Relaxed structures from a DFT study of a stack of amorphous Al2O3 on amorphous InGa3Zn2O8

They can include metastable forms and reference structures, such as a clean host or a free molecule. Learned potentials proposed many of the starting structures, and made any amorphous part.

A periodic cell (Al52Ga30In10O158Zn20), relaxed in r2SCAN:
270
Lattice="11 0 0 0 11 0 0 0 25.3497" pbc="T T T"
Ga 8.357 3.904 0.232
O 7.86 9.373 0.226
O 0.273 9.901 0.282
In 2.506 3.899 0.435
Zn 7.556 0.326 0.717
Zn 3.594 0.673 0.679
O 5.609 7.193 0.748
Ga 9.577 9.085 0.929
Ga 5.534 5.232 0.963
Ga 3.423 7.338 1.006
O 5.779 3.187 1.209
O 3.676 5.467 1.158
O 8.938 5.461 1.165
In 10.971 6.185 1.25
O 1.502 7.723 1.196
O 8.967 2.819 1.616
O 2.979 2.285 1.676
Zn 10.913 2.863 1.696
O 3.282 10.098 1.725
O 0.348 0.981 1.763
Zn 1.43 9.703 1.902
O 8.972 10.549 2.14
O 6.264 0.346 2.184
O 0.776 4.457 2.325
O 9.855 7.792 2.328
Ga 6.028 2.09 2.621
O 5.995 5.501 2.804
Zn 8.291 6.398 2.776
O 3.912 7.814 2.784
O 7.248 7.991 3.12
Ga 10.277 0.373 3.162
Zn 8.68 3.671 3.282
Ga 5.607 7.282 3.325
Ga 3.836 9.853 3.449
Ga 2.812 2.006 3.457
In 7.276 10.008 3.477
O 0.368 9.826 3.6
O 7.267 2.446 3.948
O 4.636 2.535 3.867
Zn 4.763 4.571 3.909
O 0.939 6.712 3.872
Ga 10.699 8.066 3.962
O 2.85 0.337 4.127
Ga 1.254 4.806 4.078
O 10 1.856 4.28
O 8.711 5.233 4.314
Zn 2.784 7.13 4.335
O 5.404 9.762 4.396
O 1.742 2.94 4.58
O 3.095 5.203 4.678
O 8.655 10.676 4.931
O 2.936 8.911 5.044
Zn 1.588 10.345 5.131
Ga 8.304 1.518 5.215
O 5.135 7.217 5.158
Ga 5.483 2.445 5.564
O 5.896 4.256 5.625
O 10.026 7.994 5.639
O 0.513 4.693 5.826
Zn 10.702 2.898 5.863
Ga 4.607 8.85 5.977
O 6.646 1.138 6.116
In 7.805 4.982 6.223
Zn 4.796 5.854 6.411
O 8.754 2.856 6.506
In 2.436 3.858 6.53
Zn 10.743 6.324 6.596
O 4.04 2.431 6.735
In 9.123 9.572 6.701
O 0.537 10.291 6.69
O 4.53 10.444 6.996
O 7.087 9.162 7.208
O 0.954 2.449 7.442
Ga 6.307 10.808 7.396
O 9.192 5.727 7.497
O 1.348 7.045 7.453
O 6.309 6.011 7.647
O 3.636 5.086 7.748
Zn 1.5 0.573 7.767
O 4.21 8.044 7.794
Ga 0.854 8.733 7.761
O 8.85 0.247 8.094
Ga 4.438 1.92 8.45
In 8.04 2.217 8.491
O 10.118 8.826 8.469
O 6.122 1.172 8.702
Zn 2.881 6.699 8.709
Ga 3.856 9.784 8.679
In 6.181 7.823 8.775
O 3.144 0.737 8.894
Ga 5.446 4.83 8.941
O 2.018 9.541 8.885
O 7.126 3.999 9.078
Ga 0.372 2.737 9.21
Zn 8.775 5.13 9.267
O 9.656 3.226 9.542
O 5.494 9.711 9.621
O 0.249 0.876 9.716
O 4.501 3.296 9.662
O 1.613 3.957 9.824
Ga 9.586 10.942 9.803
Ga 9.511 7.905 9.927
O 4.86 6.299 9.963
O 7.785 7.321 9.98
Zn 1.909 0.043 10.365
O 10.062 6.228 10.391
Zn 6.298 0.246 10.566
O 8.207 1.016 10.571
O 2.1 6.927 10.613
Ga 3.083 3.347 10.822
O 9.804 9.478 10.99
In 0.748 5.393 11.199
O 3.009 9.801 11.3
O 2.453 1.747 11.502
In 9.164 2.602 11.679
Zn 7.862 6.313 11.737
Ga 4.451 6.364 11.766
Ga 2.205 8.292 11.883
O 3.539 4.674 12.041
O 5.317 1.031 12.053
O 0.007 3.533 12.07
O 8.203 4.46 12.134
O 6.095 6.901 12.412
Zn 3.676 0.168 12.512
O 10.291 1.047 12.805
Ga 1.065 1.548 12.77
Ga 9.867 9.12 12.847
O 3.507 7.479 12.966
O 8.521 7.841 12.967
O 0.645 8.343 12.99
O 0.674 5.656 13.3
Ga 6.192 1.867 13.399
O 1.969 0.051 13.48
Ga 6.759 8.244 13.535
O 8.037 2.112 13.618
O 5.994 3.678 13.67
Al 0.168 4.069 13.848
Zn 4.112 4.129 13.767
Al 7.835 4.096 13.825
O 6.589 10.04 13.769
O 1.385 2.786 14.034
Al 0.73 7.08 14.276
O 9.727 10.027 14.443
Ga 9.458 0.944 14.576
O 9.545 4.028 14.588
O 7.513 5.614 14.786
Al 3.77 7.515 14.803
O 4.221 5.714 15.004
O 5.534 1.365 15.113
O 5.788 7.623 15.086
O 3.41 9.316 15.083
Al 2.039 10.482 15.121
O 2.122 6.835 15.273
O 10.364 7.293 15.334
Al 6.501 10.848 15.306
O 3.326 3.441 15.513
Al 5.894 5.799 15.617
Al 8.801 6.502 15.717
Al 1.523 2.518 15.809
O 8.091 0.38 15.909
O 10.576 1.913 15.876
O 0.856 4.308 15.855
Al 2.56 5.15 15.85
O 2.343 0.957 16.035
Al 9.986 9.006 15.953
O 0.722 9.666 16.03
O 8.299 8.223 16.084
Al 4.834 2.706 16.161
Al 9.863 3.577 16.373
O 5.863 4.136 16.475
O 5.782 9.815 16.513
Al 6.63 8.223 16.735
Al 4.115 9.371 16.728
O 9.052 5.197 16.926
O 8.165 2.884 16.953
O 4.119 7.659 17.017
O 6.74 6.383 17.175
Al 7.382 4.436 17.359
Al 8.053 1.222 17.472
O 2.659 5.314 17.599
O 4.402 1.959 17.659
O 2.973 10.209 17.652
O 1.642 2.584 17.758
Al 1.22 9.64 17.761
Al 2.777 1.039 17.908
Al 2.948 6.987 18.145
O 10.275 9.136 18.093
O 10.42 3.488 18.187
O 1.489 7.974 18.228
O 6.627 0.632 18.331
Al 1.288 4.351 18.342
O 9.456 0.833 18.48
Al 0.02 1.819 18.523
O 6.938 8.555 18.461
O 0.995 0.231 18.572
O 0.218 5.748 18.588
Al 9.559 5.077 18.947
Al 7.341 6.851 18.929
Al 10.846 7.455 18.949
O 7.605 4.795 19.082
O 9.089 6.885 19.078
Al 5.229 1.576 19.211
Al 9.546 10.262 19.341
Al 6.471 10.079 19.378
O 3.489 0.958 19.668
O 4.821 9.367 19.659
O 3.547 6.809 19.777
O 6.055 2.929 20.132
O 1.976 4.255 20.069
O 6.051 6.455 20.088
O 0.567 1.914 20.239
O 8.053 10.091 20.228
Al 1.083 0.167 20.47
Al 6.237 4.716 20.526
O 5.804 0.48 20.625
Al 4.997 7.844 20.642
O 2.201 9.758 20.591
O 9.875 4.716 20.672
O 0.278 7.517 20.673
Al 3.878 10.495 20.675
Al 3.028 5.507 20.823
O 10.536 10.336 20.766
Al 1.392 3.043 21.249
O 4.457 4.616 21.395
Al 6.657 1.833 21.487
Al 0.126 5.848 21.532
Al 1.82 8.164 21.534
O 6.341 8.586 21.627
O 1.882 6.257 21.929
O 3.679 8.198 21.891
Al 7.697 9.578 21.894
O 8.338 2.354 21.978
O 7.274 4.891 22.034
Al 8.963 4.225 22.148
O 1.098 0.419 22.269
O 2.771 2.46 22.257
O 0.487 3.982 22.4
O 4.005 10.939 22.487
Al 10.717 10.189 22.588
Al 4.212 3.408 22.671
O 9.188 9.066 22.719
O 5.705 2.474 22.849
O 9.86 6.048 22.764
O 7.19 0.105 22.856
Al 2.569 0.833 23.047
O 0.907 8.841 23.039
Al 8.524 1.363 23.466
Al 6.652 5.771 23.452
O 5.076 6.39 23.455
Al 4.286 7.911 23.493
Al 5.461 10.805 23.534
Al 9.319 7.483 23.553
O 10.029 0.484 23.877
O 9.317 3.782 23.95
Al 0.084 3.973 24.079
O 7.652 7.116 24.053
O 5.451 9.146 24.159
O 4.097 3.495 24.433
O 2.953 8.019 24.644
O 2.15 0.559 24.701
Al 5.755 2.604 24.773
O 6.689 4.582 24.834
Al 1.125 8.394 24.785
O 5.169 0.872 24.905
O 7.582 1.92 24.872
O 0.965 5.174 25.004
O 10.337 7.706 24.992
O 0.552 2.602 25.093
Al 6.645 8.197 25.079
Al 0.441 0.756 25.237

A periodic cell (Al52Ga30In10O158Zn20), relaxed in HSE06:
270
Lattice="11 0 0 0 11 0 0 0 25.3497" pbc="T T T"
Ga 8.368 3.943 0.222
O 7.862 9.362 0.219
O 0.271 9.9 0.274
In 2.527 3.898 0.402
Zn 7.529 0.304 0.699
Zn 3.581 0.682 0.668
O 5.607 7.194 0.704
Ga 5.537 5.241 0.945
Ga 9.577 9.082 0.923
Ga 3.437 7.335 0.978
O 3.681 5.467 1.115
O 8.943 5.495 1.145
O 5.783 3.185 1.195
In 10.973 6.191 1.233
O 1.508 7.716 1.171
O 8.976 2.862 1.597
O 0.332 0.993 1.732
O 2.963 2.305 1.67
Zn 10.926 2.881 1.655
O 3.273 10.124 1.743
Zn 1.431 9.692 1.885
O 8.972 10.539 2.142
O 6.277 0.354 2.194
O 0.735 4.484 2.339
O 9.871 7.799 2.324
Ga 6.041 2.099 2.614
O 3.924 7.819 2.748
O 5.981 5.518 2.781
Zn 8.299 6.414 2.772
Ga 10.28 0.387 3.131
O 7.242 8.002 3.101
Zn 8.681 3.67 3.281
Ga 5.606 7.295 3.317
Ga 2.822 2.024 3.455
Ga 3.841 9.884 3.454
In 7.281 10.009 3.474
O 0.367 9.843 3.589
O 7.276 2.445 3.94
O 4.648 2.547 3.856
Zn 4.77 4.583 3.908
O 0.942 6.736 3.887
Ga 10.703 8.086 3.961
O 2.861 0.363 4.137
Ga 1.254 4.826 4.075
O 9.997 1.835 4.284
O 8.683 5.237 4.308
Zn 2.797 7.14 4.291
O 5.411 9.751 4.383
O 1.754 2.962 4.572
O 3.095 5.214 4.662
O 2.948 8.921 5.011
O 8.614 10.671 4.956
O 5.125 7.215 5.143
Zn 1.591 10.342 5.116
Ga 8.297 1.515 5.214
Ga 5.471 2.456 5.562
O 5.897 4.262 5.622
O 10.023 8.024 5.634
O 0.515 4.701 5.817
Zn 10.691 2.913 5.869
Ga 4.602 8.846 5.961
O 6.631 1.155 6.114
In 7.799 4.975 6.211
Zn 4.796 5.865 6.421
O 8.746 2.849 6.504
In 2.431 3.867 6.514
Zn 10.739 6.34 6.589
O 4.038 2.447 6.736
In 9.11 9.574 6.712
O 0.578 10.298 6.704
O 4.532 10.435 6.982
O 7.09 9.177 7.234
Ga 6.299 10.817 7.38
O 0.953 2.48 7.453
O 9.181 5.716 7.47
O 1.32 7.067 7.48
O 3.612 5.091 7.735
O 6.302 6.01 7.657
Zn 1.489 0.606 7.774
O 4.217 8.041 7.775
Ga 0.852 8.757 7.789
O 8.861 0.258 8.101
Ga 4.435 1.923 8.445
In 8.041 2.215 8.497
O 10.109 8.841 8.476
O 6.118 1.169 8.696
Zn 2.862 6.697 8.707
Ga 3.859 9.778 8.657
In 6.172 7.825 8.778
O 3.147 0.732 8.878
O 2.039 9.518 8.918
Ga 5.446 4.833 8.95
O 7.121 3.99 9.065
Ga 0.37 2.745 9.224
Zn 8.778 5.129 9.243
O 9.651 3.221 9.545
O 4.481 3.3 9.65
O 5.476 9.704 9.622
O 0.26 0.877 9.706
Ga 9.594 10.953 9.809
O 1.6 3.957 9.863
Ga 9.493 7.915 9.928
O 4.859 6.297 9.97
O 7.774 7.317 9.975
Zn 1.936 0.047 10.366
O 10.055 6.239 10.382
Zn 6.29 0.249 10.564
O 8.216 1.024 10.575
O 2.1 6.907 10.643
Ga 3.08 3.349 10.836
O 9.788 9.481 10.995
In 0.72 5.401 11.209
O 2.985 9.795 11.346
O 2.449 1.747 11.518
In 9.16 2.605 11.692
Zn 7.843 6.315 11.749
Ga 4.443 6.361 11.772
Ga 2.202 8.276 11.906
O 3.576 4.658 12.05
O 5.331 1.017 12.078
O 10.981 3.553 12.075
O 8.19 4.453 12.149
O 6.08 6.91 12.421
Zn 3.69 0.143 12.54
O 10.306 1.066 12.822
Ga 1.084 1.534 12.805
Ga 9.861 9.104 12.852
O 3.501 7.463 12.987
O 8.505 7.847 12.969
O 0.633 8.325 12.999
O 0.668 5.649 13.309
Ga 6.204 1.851 13.424
O 1.987 0.059 13.523
O 8.046 2.102 13.624
Ga 6.748 8.24 13.552
O 6.007 3.658 13.704
Al 0.15 4.063 13.84
Zn 4.134 4.134 13.784
Al 7.836 4.089 13.841
O 6.576 10.032 13.799
O 1.374 2.799 14.047
Al 0.725 7.067 14.288
O 9.726 10.025 14.44
Ga 9.46 0.945 14.582
O 9.543 4.027 14.603
O 7.515 5.606 14.805
Al 3.764 7.502 14.829
O 4.224 5.708 15.028
O 5.538 1.357 15.132
O 5.793 7.613 15.105
O 3.409 9.304 15.1
Al 2.047 10.477 15.157
O 2.116 6.814 15.281
O 10.353 7.287 15.336
Al 6.5 10.84 15.332
O 3.329 3.436 15.521
Al 5.897 5.793 15.636
Al 8.794 6.498 15.74
Al 1.512 2.518 15.823
O 8.092 0.378 15.917
O 10.574 1.913 15.88
O 0.857 4.298 15.893
Al 2.56 5.136 15.866
Al 9.986 9.001 15.942
O 0.715 9.659 16.04
O 2.335 0.962 16.053
O 8.305 8.221 16.1
Al 4.835 2.703 16.175
Al 9.871 3.573 16.384
O 5.865 4.131 16.494
O 5.78 9.801 16.533
Al 6.636 8.215 16.748
Al 4.115 9.355 16.745
O 9.057 5.19 16.939
O 8.172 2.881 16.964
O 4.107 7.643 17.017
O 6.753 6.377 17.182
Al 7.39 4.429 17.366
Al 8.058 1.219 17.479
O 2.657 5.307 17.61
O 2.958 10.203 17.64
O 4.402 1.95 17.669
O 1.64 2.576 17.772
Al 1.208 9.631 17.771
Al 2.776 1.034 17.914
Al 2.939 6.978 18.149
O 10.282 9.13 18.11
O 10.424 3.485 18.197
O 1.487 7.967 18.237
O 6.634 0.623 18.336
Al 1.278 4.346 18.337
O 9.465 0.832 18.479
Al 0.027 1.817 18.529
O 6.933 8.537 18.476
O 0.994 0.224 18.58
O 0.217 5.745 18.597
Al 7.344 6.837 18.939
Al 9.561 5.074 18.953
Al 10.843 7.45 18.958
O 7.604 4.791 19.087
O 9.089 6.877 19.083
Al 5.234 1.558 19.214
Al 9.559 10.267 19.339
Al 6.472 10.065 19.394
O 4.81 9.365 19.639
O 3.494 0.941 19.666
O 3.555 6.802 19.773
O 6.058 2.916 20.134
O 1.975 4.256 20.067
O 6.054 6.444 20.096
O 0.574 1.91 20.243
O 8.065 10.096 20.218
Al 1.083 0.163 20.472
Al 6.237 4.704 20.527
O 5.811 0.469 20.624
Al 4.999 7.842 20.625
O 2.194 9.751 20.59
O 9.874 4.711 20.677
O 0.277 7.509 20.677
Al 3.87 10.476 20.671
Al 3.033 5.502 20.819
O 10.538 10.338 20.768
Al 1.398 3.044 21.242
O 4.457 4.602 21.39
Al 6.666 1.822 21.482
Al 0.134 5.838 21.528
Al 1.818 8.159 21.528
O 6.344 8.613 21.58
O 1.89 6.259 21.92
O 3.683 8.209 21.874
Al 7.705 9.585 21.879
O 8.34 2.354 21.976
O 7.273 4.883 22.033
Al 8.961 4.224 22.145
O 1.097 0.412 22.267
O 2.772 2.454 22.252
O 0.502 3.99 22.392
O 4.003 10.939 22.476
Al 10.718 10.186 22.583
Al 4.221 3.387 22.656
O 9.189 9.065 22.709
O 7.197 0.108 22.842
O 5.709 2.451 22.844
O 9.871 6.043 22.763
Al 2.568 0.827 23.037
O 0.905 8.837 23.032
Al 6.653 5.776 23.44
O 5.087 6.409 23.42
Al 8.526 1.365 23.461
Al 9.329 7.484 23.539
Al 4.292 7.925 23.475
Al 5.465 10.818 23.51
O 10.029 0.482 23.865
O 9.322 3.782 23.941
O 7.658 7.121 24.024
Al 0.087 3.973 24.064
O 5.465 9.155 24.127
O 4.109 3.484 24.415
O 2.963 8.034 24.63
O 2.147 0.556 24.688
Al 5.765 2.59 24.767
O 6.695 4.596 24.829
Al 1.127 8.398 24.775
O 5.17 0.862 24.899
O 7.581 1.907 24.864
O 0.969 5.152 25.01
O 10.341 7.711 24.982
Al 6.649 8.197 25.048
O 0.56 2.598 25.065
Al 0.438 0.755 25.216
